Relaxed structures from a DFT study of self-trapped holes (a peroxide at charge +2) in amorphous InGaZnO4 of low density (5.53 g/cm³)

They can include metastable forms and reference structures, such as a clean host or a free molecule. Learned potentials proposed many of the starting structures, and made any amorphous part.

A periodic cell (24 Ga, 24 In, 96 O and 24 Zn atoms, charge +2), relaxed in r2SCAN:
168
Lattice="13.2654 0 0 0 13.2654 0 0 0 13.2654" pbc="T T T"
In 7.685 1.786 0.073
Ga 2.751 1.496 0.179
O 11.422 3.002 0.2
O 2.986 5.647 0.162
Zn 13.157 2.171 0.694
O 6.772 8.596 0.729
O 5.657 4.079 0.85
Zn 10.405 9.489 0.767
O 6.219 0.469 1.039
O 8.704 10.701 1.042
O 3.689 8.58 1.102
In 5.223 9.938 1.231
O 1.927 0.28 1.332
O 8.062 5.703 1.271
Zn 10.059 5.956 1.282
Ga 2.337 11.725 1.329
O 4.192 11.831 1.294
In 10.054 12.393 1.297
O 3.31 2.613 1.507
Zn 3.849 4.445 1.502
O 12.184 12.526 1.732
Ga 7.61 7.394 1.811
O 9.462 7.818 1.828
O 8.222 2.733 1.875
Zn 10.303 3.043 1.874
Ga 7.169 4.246 1.867
Zn 3.307 7.324 2.438
O 11.277 9.816 2.494
Ga 5.354 12.988 2.5
O 10.275 1.231 2.563
O 0.221 2.141 2.627
O 10.789 4.756 2.614
O 1.452 10.829 2.666
Zn 8.01 10.691 2.867
In 2.345 1.589 3.048
O 4.03 5.673 2.966
O 6.006 11.032 3.029
Zn 12.731 10.972 2.983
In 12.126 0.716 3.338
O 6.554 7.355 3.347
Ga 10.189 8.616 3.341
O 9.114 12.246 3.286
O 3.928 0.295 3.627
In 8.472 0.996 3.724
O 6.737 4.501 3.681
O 6.465 0.486 3.928
O 2.326 7.954 3.942
Ga 5.532 5.92 3.974
O 8.703 9.357 4.11
Ga 1.963 9.763 4.077
Ga 11.065 5.55 4.212
O 11.321 7.409 4.162
Zn 0.078 3.194 4.54
O 12.152 12.262 4.475
O 1.972 2.852 4.596
Ga 5.316 10.755 4.737
O 9.03 2.704 4.893
Zn 7.335 8.259 4.903
O 3.478 10.382 4.901
Zn 10.167 11.797 4.877
Ga 8.065 4.267 4.961
O 9.357 5.635 4.996
O 0.36 9.914 4.982
O 12 1.891 5.146
Ga 5.018 0.513 5.158
O 12.511 4.866 5.167
O 4.864 6.264 5.641
In 2.911 7.029 5.704
In 12.175 8.53 5.699
O 5.962 9.388 5.741
O 9.446 0.182 5.82
Ga 10.383 1.842 5.942
O 10.926 10.369 5.937
O 5.139 12.131 6
O 4.613 1.999 6.131
In 2.986 3.372 6.318
In 12.957 11.52 6.25
O 2.056 5.249 6.379
O 7.163 4.378 6.531
O 0.406 7.356 6.509
Ga 0.232 5.543 6.591
O 7.634 7.29 6.61
O 1.642 12.555 6.569
Ga 9.283 6.502 6.675
In 3.742 10.617 7.001
O 10.648 7.7 7.061
O 2.924 8.495 7.214
Zn 5.898 5.67 7.267
O 1.423 2.524 7.429
Zn 8.589 0.391 7.582
O 7.169 1.775 7.741
O 10.012 2.098 7.744
Ga 5.492 2.503 7.723
O 9.809 5.096 7.716
In 6.504 8.756 7.701
In 10.148 9.598 7.712
O 12.826 9.908 7.742
O 2.121 11.697 7.725
O 4.513 4.13 7.825
Zn 1.022 8.699 7.823
O 8.16 9.962 7.944
In 8.416 3.511 8.01
O 12.58 12.59 8.099
In 0.94 0.622 8.15
O 13.022 4.978 8.303
O 4.862 9.838 8.584
O 5.509 7.077 8.665
Ga 0.713 3.5 8.862
O 4.804 1.528 9.122
In 3.537 7.903 9.21
Ga 12.504 11.078 9.181
O 8.015 12.839 9.228
In 11.064 5.525 9.274
O 7.225 4.267 9.435
O 10.722 10.597 9.428
O 13.005 2.021 9.459
Zn 11.029 2.159 9.45
Zn 3.839 4.724 9.54
Zn 6.335 0.51 9.602
Zn 8.071 10.869 9.575
O 1.513 8.606 9.673
O 1.995 0.528 10.001
O 2.197 3.504 9.951
O 2.807 6.203 10.347
O 11.762 7.245 10.296
Zn 3.606 2.135 10.425
O 5.063 12.37 10.446
O 10.925 3.841 10.457
O 9.242 6.224 10.511
O 10.246 0.877 10.637
Zn 6.237 7.408 10.585
O 7.022 9.239 10.568
Ga 3.211 12.623 10.634
In 5.107 10.26 10.675
In 0.549 7.05 10.763
O 2.984 10.825 10.773
Ga 8.008 4.932 10.915
O 13.213 10.983 10.862
Zn 0.604 1.48 11.123
O 4.457 8.3 11.133
Ga 8.758 13.209 11.091
Zn 10.509 10.489 11.303
O 4.31 3.797 11.39
Ga 1.451 10.009 11.404
O 8.68 11.364 11.353
O 0.255 5.159 11.534
O 7.069 0.701 11.572
Ga 10.375 7.183 11.609
O 6.533 5.912 11.658
In 2.172 4.471 11.899
O 3.696 0.657 12.094
O 7.57 3.567 12.201
Zn 11.764 4.471 12.158
O 9.786 8.813 12.222
Zn 10.878 1.514 12.327
Ga 5.822 4.329 12.304
O 1.351 8.353 12.258
O 12.74 0.762 12.498
O 1.451 2.555 12.624
In 3.24 7.514 12.605
In 7.815 9.795 12.555
In 5.53 12.851 12.566
O 5.868 10.795 12.655
O 10.971 6.081 12.917
O 11.108 11.107 12.995
O 1.504 11.179 13.036
In 12.913 12.045 12.985
O 9.325 0.474 13.099

A periodic cell (24 Ga, 24 In, 96 O and 24 Zn atoms, charge +2), relaxed in HSE06:
168
Lattice="13.2654 0 0 0 13.2654 0 0 0 13.2654" pbc="T T T"
In 7.68 1.777 0.079
O 2.987 5.647 0.137
Ga 2.753 1.499 0.18
O 11.431 3.002 0.212
Zn 13.164 2.174 0.693
O 6.786 8.629 0.743
O 5.65 4.106 0.846
Zn 10.408 9.494 0.757
O 6.201 0.469 1.031
O 8.71 10.713 1.034
O 3.711 8.56 1.095
In 5.216 9.938 1.224
O 1.942 0.285 1.339
O 8.059 5.727 1.254
Zn 10.06 5.974 1.286
Ga 2.33 11.73 1.342
O 4.182 11.812 1.308
In 10.045 12.393 1.297
O 3.297 2.621 1.505
Zn 3.843 4.458 1.499
O 12.156 12.535 1.735
O 8.222 2.76 1.839
Ga 7.172 4.266 1.843
Ga 7.615 7.41 1.809
O 9.463 7.829 1.835
Zn 10.293 3.051 1.88
Zn 3.278 7.331 2.445
O 11.29 9.811 2.48
Ga 5.355 12.984 2.496
O 10.258 1.246 2.596
O 0.219 2.113 2.631
O 10.784 4.773 2.619
O 1.455 10.827 2.677
Zn 8.014 10.697 2.864
In 2.352 1.595 3.042
O 4.037 5.689 2.959
O 6 11.03 3.026
Zn 12.729 10.976 2.99
In 12.106 0.717 3.343
O 6.569 7.362 3.346
Ga 10.203 8.626 3.336
O 9.123 12.248 3.285
O 3.938 0.31 3.614
O 6.757 4.526 3.662
In 8.479 0.977 3.765
O 6.472 0.485 3.922
Ga 5.54 5.932 3.958
O 2.321 7.955 3.961
O 8.72 9.368 4.102
Ga 1.952 9.762 4.092
Ga 11.083 5.572 4.208
O 11.327 7.43 4.178
Zn 0.074 3.191 4.513
O 12.164 12.272 4.485
O 1.972 2.844 4.588
Ga 5.306 10.757 4.731
O 9.015 2.708 4.897
Ga 8.08 4.288 4.942
Zn 7.346 8.28 4.898
O 3.474 10.365 4.915
Zn 10.18 11.809 4.885
O 9.389 5.632 5.012
O 0.343 9.912 4.977
Ga 5.019 0.513 5.147
O 11.986 1.899 5.138
O 12.529 4.874 5.145
O 4.865 6.274 5.62
In 2.919 7.019 5.704
In 12.172 8.538 5.727
O 5.966 9.403 5.739
O 9.441 0.199 5.813
Ga 10.377 1.859 5.94
O 10.931 10.386 5.963
O 5.129 12.132 5.982
O 4.598 1.987 6.126
In 2.975 3.357 6.306
In 12.965 11.515 6.251
O 2.062 5.241 6.358
O 7.197 4.436 6.515
O 0.389 7.344 6.516
Ga 0.239 5.534 6.579
O 7.656 7.326 6.606
O 1.646 12.535 6.588
Ga 9.287 6.511 6.68
In 3.751 10.6 7.001
O 10.631 7.733 7.056
Zn 5.878 5.671 7.246
O 2.938 8.466 7.221
O 1.446 2.492 7.431
Zn 8.566 0.423 7.577
O 7.166 1.809 7.678
O 10.005 2.121 7.737
Ga 5.478 2.485 7.716
O 9.804 5.123 7.745
In 6.492 8.758 7.686
In 10.111 9.611 7.702
O 12.87 9.909 7.725
O 2.154 11.703 7.703
O 4.511 4.115 7.809
Zn 1.031 8.666 7.831
In 8.41 3.532 7.98
O 8.137 9.959 7.963
O 12.605 12.569 8.101
In 0.952 0.602 8.156
O 13.019 4.942 8.274
O 4.861 9.84 8.585
O 5.513 7.09 8.655
Ga 0.711 3.475 8.84
O 4.815 1.525 9.127
In 3.533 7.88 9.215
Ga 12.52 11.049 9.169
O 8.002 12.855 9.228
In 11.074 5.5 9.29
O 13.015 1.994 9.439
Zn 11.034 2.151 9.447
O 7.245 4.218 9.441
O 10.744 10.561 9.413
Zn 3.838 4.702 9.533
Zn 6.32 0.497 9.629
Zn 8.034 10.884 9.58
O 1.516 8.564 9.678
O 2.181 3.497 9.945
O 2.009 0.518 10
O 2.83 6.185 10.334
O 11.759 7.216 10.305
Zn 3.589 2.121 10.414
O 11.003 3.831 10.465
O 9.251 6.175 10.545
O 5.053 12.352 10.457
O 10.226 0.898 10.648
Zn 6.226 7.412 10.584
O 7.003 9.252 10.595
In 5.09 10.248 10.684
Ga 3.209 12.613 10.655
In 0.538 7.063 10.789
O 2.98 10.823 10.821
Ga 7.988 4.91 10.918
O 13.215 10.967 10.857
Zn 0.605 1.477 11.117
O 4.441 8.295 11.131
Ga 8.756 13.211 11.091
Zn 10.505 10.477 11.291
O 8.686 11.368 11.343
O 4.296 3.773 11.389
Ga 1.442 10.023 11.444
O 7.069 0.681 11.589
O 0.282 5.193 11.574
O 6.509 5.89 11.629
Ga 10.368 7.172 11.614
In 2.178 4.471 11.883
O 3.694 0.637 12.108
O 7.54 3.549 12.204
Zn 11.784 4.488 12.182
O 9.776 8.807 12.213
Zn 10.879 1.513 12.34
Ga 5.803 4.319 12.3
O 1.358 8.358 12.265
O 12.743 0.756 12.494
O 1.461 2.551 12.615
In 3.237 7.512 12.607
In 7.814 9.813 12.558
In 5.528 12.844 12.569
O 5.859 10.799 12.658
O 10.988 6.101 12.93
O 11.105 11.113 12.983
In 12.892 12.052 12.998
O 9.323 0.479 13.116
O 1.468 11.183 13.066

A periodic cell (24 Ga, 24 In, 96 O and 24 Zn atoms), relaxed in r2SCAN:
168
Lattice="13.2654 0 0 0 13.2654 0 0 0 13.2654" pbc="T T T"
In 7.647 1.711 0.108
O 11.429 3.001 0.233
O 2.95 5.642 0.247
Ga 2.822 1.595 0.293
Zn 13.172 2.154 0.726
Zn 10.449 9.47 0.74
O 6.785 8.611 0.811
O 5.64 4.108 0.901
O 6.26 0.357 1.054
O 8.732 10.672 1.075
O 3.677 8.599 1.152
O 8.073 5.688 1.304
Zn 10.071 5.95 1.311
In 5.215 9.95 1.257
Ga 2.299 11.731 1.321
O 4.16 11.823 1.297
In 10.065 12.374 1.295
O 1.958 0.301 1.36
Zn 3.836 4.476 1.585
O 3.257 2.681 1.691
O 12.183 12.509 1.714
O 8.224 2.705 1.901
Zn 10.336 3.069 1.895
Ga 7.177 4.224 1.882
Ga 7.634 7.382 1.851
O 9.479 7.799 1.874
O 11.322 9.772 2.438
Zn 3.348 7.345 2.486
Ga 5.353 12.945 2.503
O 10.314 1.254 2.555
O 0.2 2.12 2.67
O 10.789 4.78 2.672
O 1.452 10.845 2.693
Zn 7.971 10.717 2.878
O 4.077 5.713 3.038
Zn 12.73 10.952 2.98
In 2.292 1.547 3.137
O 5.956 11.056 3.103
O 9.073 12.282 3.265
In 12.131 0.679 3.355
O 6.641 7.34 3.417
Ga 10.237 8.629 3.353
O 3.967 0.332 3.642
In 8.518 1.065 3.671
O 6.771 4.475 3.711
O 6.523 0.582 3.855
Ga 5.602 5.919 4.021
O 2.38 7.966 4.004
O 8.777 9.435 4.128
Ga 1.902 9.737 4.093
Ga 11.078 5.598 4.266
O 11.34 7.457 4.254
O 11.99 12.206 4.423
O 1.95 2.86 4.646
Zn 0.056 3.162 4.609
Ga 5.235 10.753 4.846
O 9.063 2.727 4.918
Zn 7.439 8.303 4.938
O 0.269 9.929 4.92
O 3.371 10.508 4.925
Zn 10.07 11.769 4.887
Ga 8.109 4.295 4.989
O 9.364 5.689 5.034
Ga 5.156 0.716 5.063
O 11.981 1.849 5.165
O 12.484 4.842 5.213
O 4.925 6.217 5.68
In 2.97 6.947 5.727
O 6 9.381 5.672
O 9.403 0.175 5.837
In 12.142 8.599 5.861
O 5.091 12.315 5.915
Ga 10.377 1.805 5.974
O 4.634 2.057 6.149
O 10.875 10.432 6.056
O 1.329 12.933 6.066
In 12.913 11.632 6.2
O 2.015 5.208 6.348
In 2.974 3.364 6.367
In 3.076 11.917 6.422
O 7.259 4.493 6.579
Ga 0.212 5.523 6.637
O 0.297 7.327 6.614
Ga 9.248 6.512 6.744
O 7.656 7.403 6.672
O 10.565 7.764 7.136
Zn 5.903 5.665 7.335
O 2.936 8.195 7.309
O 1.508 2.453 7.512
Zn 8.532 0.383 7.59
O 7.186 1.825 7.572
O 13.041 9.965 7.65
O 9.847 5.098 7.741
In 6.291 8.798 7.675
In 9.902 9.63 7.706
O 10.042 2.07 7.776
Ga 5.513 2.522 7.781
Zn 1.152 8.675 7.827
O 4.523 4.139 7.865
In 8.466 3.494 8.014
O 7.951 10.066 7.951
O 12.619 12.571 8.135
In 1.086 0.494 8.172
O 13.039 4.878 8.334
O 2.538 12.084 8.344
O 5.559 7.002 8.735
O 4.801 9.705 8.79
Ga 0.752 3.41 8.917
Ga 12.547 11.003 9.13
O 4.84 1.547 9.16
O 7.97 12.852 9.245
In 11.11 5.45 9.316
In 3.576 7.943 9.283
O 10.782 10.466 9.384
O 13.061 1.93 9.506
Zn 11.106 2.077 9.464
O 7.298 4.1 9.518
Zn 3.826 4.713 9.592
Zn 7.913 10.86 9.64
Zn 6.281 0.453 9.687
O 1.497 8.649 9.743
O 2.225 3.477 10.015
Ga 3.173 12.309 10.039
O 2.114 0.553 10.212
O 11.79 7.183 10.319
O 2.757 6.213 10.396
O 10.96 3.765 10.496
O 9.284 6.141 10.542
O 5.012 12.329 10.453
Zn 3.621 2.021 10.557
Zn 6.282 7.366 10.604
O 10.237 0.854 10.657
O 7.081 9.196 10.688
In 0.592 7.017 10.764
In 5.114 10.181 10.792
O 13.221 10.967 10.844
Ga 8.052 4.85 10.97
O 3.032 10.747 11
Ga 8.749 13.193 11.111
Zn 0.686 1.432 11.195
O 4.522 8.193 11.271
Zn 10.511 10.457 11.253
O 8.699 11.345 11.342
O 4.331 3.882 11.403
Ga 1.434 9.957 11.429
O 7.054 0.632 11.605
O 0.266 5.141 11.579
Ga 10.401 7.145 11.62
O 6.622 5.878 11.696
In 2.188 4.462 11.942
Zn 11.798 4.449 12.187
O 9.82 8.779 12.233
O 3.957 1.048 12.287
Zn 10.872 1.526 12.337
O 7.57 3.526 12.298
Ga 5.832 4.334 12.349
O 1.312 8.307 12.318
O 12.727 0.773 12.523
In 7.84 9.792 12.608
In 5.388 12.851 12.564
O 1.456 2.577 12.726
In 3.205 7.497 12.666
O 5.9 10.814 12.711
O 10.979 6.054 12.948
In 12.887 12.041 12.937
O 11.081 11.107 12.954
O 9.331 0.465 13.119
O 1.408 11.094 13.115

A periodic cell (24 Ga, 24 In, 96 O and 24 Zn atoms, charge +1, net moment 1 μB), relaxed in r2SCAN:
168
Lattice="13.2654 0 0 0 13.2654 0 0 0 13.2654" pbc="T T T"
In 7.628 1.729 0.079
O 11.409 2.993 0.211
O 2.957 5.635 0.198
Ga 2.793 1.593 0.272
Zn 13.157 2.161 0.704
O 6.774 8.608 0.728
Zn 10.421 9.486 0.731
O 5.621 4.119 0.882
O 6.229 0.391 1.034
O 8.712 10.688 1.033
O 3.69 8.58 1.058
In 5.21 9.949 1.206
O 8.06 5.692 1.273
Zn 10.056 5.946 1.284
Ga 2.317 11.759 1.337
O 4.17 11.833 1.27
In 10.039 12.397 1.281
O 1.936 0.311 1.354
Zn 3.817 4.48 1.573
O 3.25 2.677 1.663
O 12.167 12.524 1.708
Ga 7.611 7.391 1.796
O 9.461 7.81 1.825
O 8.189 2.712 1.88
Zn 10.289 3.045 1.868
Ga 7.154 4.238 1.868
Zn 3.314 7.376 2.434
O 11.304 9.788 2.441
O 10.257 1.234 2.549
Ga 5.347 12.98 2.5
O 10.785 4.757 2.625
O 0.192 2.121 2.653
O 1.455 10.87 2.691
Zn 7.973 10.7 2.84
O 4.034 5.74 3.008
O 5.963 11.024 3.038
Zn 12.722 10.969 2.966
In 2.305 1.544 3.133
In 12.096 0.7 3.335
Ga 10.207 8.622 3.318
O 9.06 12.262 3.256
O 6.592 7.372 3.352
O 3.926 0.263 3.644
In 8.45 1.024 3.694
O 6.743 4.518 3.689
O 6.455 0.507 3.918
Ga 5.559 5.954 3.99
O 2.377 8.029 3.958
O 8.744 9.411 4.097
Ga 1.947 9.819 4.117
Ga 11.083 5.568 4.216
O 11.328 7.431 4.178
O 12.013 12.227 4.423
Zn 0.05 3.173 4.55
O 1.951 2.901 4.604
Ga 5.276 10.766 4.763
O 9.025 2.711 4.89
Zn 7.384 8.3 4.89
O 0.303 9.953 4.942
Zn 10.075 11.768 4.864
Ga 8.082 4.288 4.96
O 9.379 5.649 4.999
O 3.416 10.487 4.997
O 11.974 1.867 5.149
Ga 5.031 0.519 5.162
O 12.515 4.862 5.174
O 4.894 6.29 5.659
In 2.941 7.056 5.7
In 12.164 8.564 5.736
O 5.947 9.367 5.696
O 9.403 0.173 5.815
Ga 10.358 1.82 5.946
O 10.893 10.399 5.986
O 5.189 12.147 6.019
O 1.244 13.052 5.983
O 4.603 2 6.129
In 12.888 11.583 6.207
In 2.992 3.388 6.316
O 2.085 5.279 6.382
O 7.223 4.467 6.544
O 0.402 7.342 6.469
Ga 0.254 5.527 6.595
O 7.692 7.361 6.6
Ga 9.296 6.497 6.687
O 10.649 7.718 7.077
In 3.718 10.713 7.085
O 2.953 8.527 7.211
Zn 5.874 5.646 7.289
O 1.496 2.504 7.452
Zn 8.526 0.387 7.564
O 7.17 1.812 7.63
O 10.016 2.084 7.748
Ga 5.48 2.485 7.735
O 9.833 5.093 7.724
In 6.462 8.751 7.664
In 10.064 9.594 7.714
O 12.941 9.93 7.673
O 4.527 4.129 7.828
Zn 1.04 8.627 7.801
O 8.093 10 7.933
In 8.43 3.506 8.004
In 1.142 0.53 8.087
O 2.603 12.059 8.144
O 12.709 12.556 8.12
O 13.055 4.932 8.302
O 4.875 9.832 8.606
O 5.52 7.069 8.663
Ga 0.738 3.433 8.877
O 4.809 1.542 9.142
In 3.537 7.881 9.224
Ga 12.568 11.026 9.154
O 7.963 12.845 9.218
In 11.094 5.463 9.291
O 13.047 1.95 9.448
Zn 11.092 2.093 9.429
O 10.787 10.541 9.394
O 7.247 4.202 9.462
Zn 6.277 0.466 9.644
Zn 3.842 4.646 9.575
O 1.503 8.504 9.63
Zn 7.986 10.878 9.577
Ga 3.142 12.316 9.911
O 2.207 3.458 9.989
O 2.068 0.525 10.091
O 11.762 7.205 10.295
O 2.824 6.175 10.385
O 4.969 12.335 10.389
Zn 3.605 2.001 10.54
O 10.964 3.78 10.468
O 9.257 6.162 10.526
O 10.214 0.872 10.623
Zn 6.261 7.382 10.579
O 7.033 9.226 10.588
In 5.105 10.225 10.721
In 0.555 7.012 10.756
O 2.989 10.705 10.802
Ga 8.01 4.883 10.942
O 13.229 10.943 10.861
Zn 0.662 1.436 11.132
O 4.491 8.249 11.139
Ga 8.732 13.203 11.092
Zn 10.516 10.476 11.261
O 8.696 11.351 11.317
O 4.318 3.834 11.393
Ga 1.451 10.012 11.505
O 7.026 0.635 11.577
O 0.259 5.144 11.56
Ga 10.377 7.156 11.604
O 6.563 5.899 11.673
In 2.178 4.443 11.916
O 3.872 0.986 12.24
O 7.542 3.539 12.247
Zn 11.779 4.451 12.17
O 9.794 8.797 12.203
Zn 10.862 1.53 12.301
Ga 5.805 4.334 12.331
O 1.352 8.319 12.255
O 12.722 0.775 12.481
In 5.366 12.864 12.541
In 3.242 7.463 12.579
In 7.823 9.808 12.551
O 5.875 10.824 12.65
O 1.434 2.566 12.686
O 10.974 6.066 12.924
O 11.089 11.113 12.958
In 12.888 12.062 12.957
O 9.31 0.475 13.085
O 1.444 11.139 13.1

A periodic cell (24 Ga, 24 In, 96 O and 24 Zn atoms, charge +1, net moment 1 μB), relaxed in HSE06:
168
Lattice="13.2654 0 0 0 13.2654 0 0 0 13.2654" pbc="T T T"
In 7.624 1.721 0.087
O 11.417 2.995 0.22
O 2.956 5.639 0.174
Ga 2.795 1.597 0.268
Zn 13.163 2.167 0.701
O 6.784 8.641 0.743
Zn 10.422 9.49 0.719
O 5.617 4.145 0.881
O 6.214 0.392 1.028
O 8.717 10.7 1.024
O 3.71 8.561 1.052
In 5.201 9.95 1.201
O 8.054 5.711 1.264
Zn 10.055 5.964 1.287
O 4.16 11.816 1.287
In 10.028 12.399 1.279
O 1.952 0.32 1.364
Ga 2.312 11.769 1.357
Zn 3.812 4.496 1.565
O 3.239 2.689 1.652
O 12.139 12.531 1.71
Ga 7.612 7.404 1.794
O 9.457 7.82 1.828
O 8.184 2.729 1.857
Zn 10.282 3.052 1.871
Ga 7.156 4.252 1.853
Zn 3.282 7.386 2.442
O 11.32 9.774 2.425
Ga 5.348 12.977 2.498
O 10.244 1.247 2.575
O 10.778 4.772 2.628
O 0.19 2.095 2.656
O 1.458 10.867 2.705
Zn 7.975 10.708 2.836
O 4.039 5.757 2.998
O 5.955 11.024 3.039
Zn 12.717 10.971 2.97
In 2.316 1.561 3.122
In 12.077 0.701 3.339
Ga 10.216 8.629 3.309
O 9.065 12.268 3.25
O 6.603 7.377 3.351
O 3.936 0.285 3.632
In 8.454 1.015 3.721
O 6.757 4.539 3.678
O 6.462 0.508 3.912
Ga 5.561 5.964 3.974
O 2.374 8.034 3.979
O 8.758 9.42 4.086
Ga 1.939 9.822 4.137
Ga 11.094 5.581 4.212
O 11.326 7.445 4.186
O 12.021 12.234 4.428
Zn 0.044 3.169 4.524
O 1.949 2.888 4.603
Ga 5.268 10.772 4.762
O 9.009 2.716 4.892
Ga 8.089 4.303 4.95
Zn 7.391 8.319 4.884
O 0.291 9.948 4.947
Zn 10.083 11.782 4.868
O 9.404 5.641 5.016
O 3.413 10.475 5.02
O 11.957 1.875 5.138
Ga 5.034 0.526 5.151
O 12.529 4.867 5.151
O 4.891 6.298 5.639
In 2.948 7.048 5.703
In 12.16 8.563 5.749
O 5.958 9.389 5.697
O 9.398 0.188 5.808
Ga 10.35 1.834 5.941
O 10.899 10.41 6.004
O 5.177 12.155 6.004
O 1.242 13.035 5.983
O 4.595 1.997 6.124
In 12.881 11.571 6.208
In 2.985 3.374 6.307
O 2.089 5.27 6.358
O 7.251 4.516 6.537
O 0.382 7.328 6.471
Ga 0.259 5.516 6.582
O 7.708 7.39 6.594
Ga 9.296 6.506 6.692
O 10.635 7.744 7.069
In 3.731 10.709 7.095
O 2.966 8.5 7.219
Zn 5.852 5.646 7.269
O 1.528 2.467 7.459
Zn 8.507 0.417 7.56
O 7.169 1.845 7.573
O 10.01 2.106 7.739
Ga 5.473 2.473 7.729
In 6.458 8.753 7.651
In 10.053 9.604 7.711
O 12.97 9.927 7.667
O 4.527 4.118 7.817
O 9.826 5.12 7.753
Zn 1.046 8.6 7.797
In 8.428 3.525 7.981
O 8.091 9.982 7.958
In 1.16 0.505 8.094
O 12.737 12.534 8.116
O 2.627 12.049 8.152
O 13.052 4.891 8.272
O 4.884 9.837 8.604
O 5.526 7.082 8.652
Ga 0.74 3.404 8.857
O 4.823 1.543 9.145
Ga 12.584 11.006 9.15
In 3.533 7.851 9.225
O 7.954 12.858 9.216
In 11.104 5.441 9.302
O 13.055 1.922 9.427
Zn 11.096 2.086 9.426
O 10.807 10.518 9.385
O 7.272 4.14 9.476
Zn 3.841 4.62 9.574
O 1.506 8.446 9.618
Zn 7.96 10.89 9.579
Zn 6.266 0.455 9.67
Ga 3.145 12.302 9.917
O 2.191 3.449 9.989
O 2.075 0.51 10.09
O 11.756 7.178 10.299
O 2.853 6.155 10.377
O 4.966 12.317 10.401
Zn 3.603 1.986 10.542
O 11.038 3.774 10.474
O 10.195 0.892 10.632
O 9.264 6.115 10.557
Zn 6.25 7.385 10.578
O 7.014 9.239 10.616
In 5.089 10.212 10.727
In 0.54 7.031 10.78
O 2.982 10.703 10.823
Ga 7.994 4.86 10.948
O 13.236 10.933 10.86
Zn 0.664 1.431 11.123
O 4.473 8.244 11.133
Ga 8.729 13.206 11.091
Zn 10.508 10.466 11.252
O 8.697 11.356 11.31
O 4.306 3.81 11.399
Ga 1.449 10.039 11.548
O 7.028 0.62 11.594
O 0.283 5.184 11.599
O 6.542 5.877 11.644
Ga 10.368 7.146 11.605
In 2.18 4.445 11.901
O 3.869 0.966 12.248
Zn 11.796 4.47 12.191
O 9.782 8.791 12.193
Zn 10.864 1.529 12.311
O 7.519 3.524 12.258
Ga 5.79 4.325 12.331
O 1.362 8.334 12.255
O 12.726 0.768 12.478
In 5.367 12.859 12.543
In 3.238 7.463 12.577
In 7.818 9.827 12.553
O 1.441 2.565 12.678
O 5.859 10.827 12.652
O 10.985 6.086 12.934
O 11.088 11.117 12.948
In 12.868 12.07 12.97
O 9.308 0.481 13.1
O 1.418 11.157 13.128
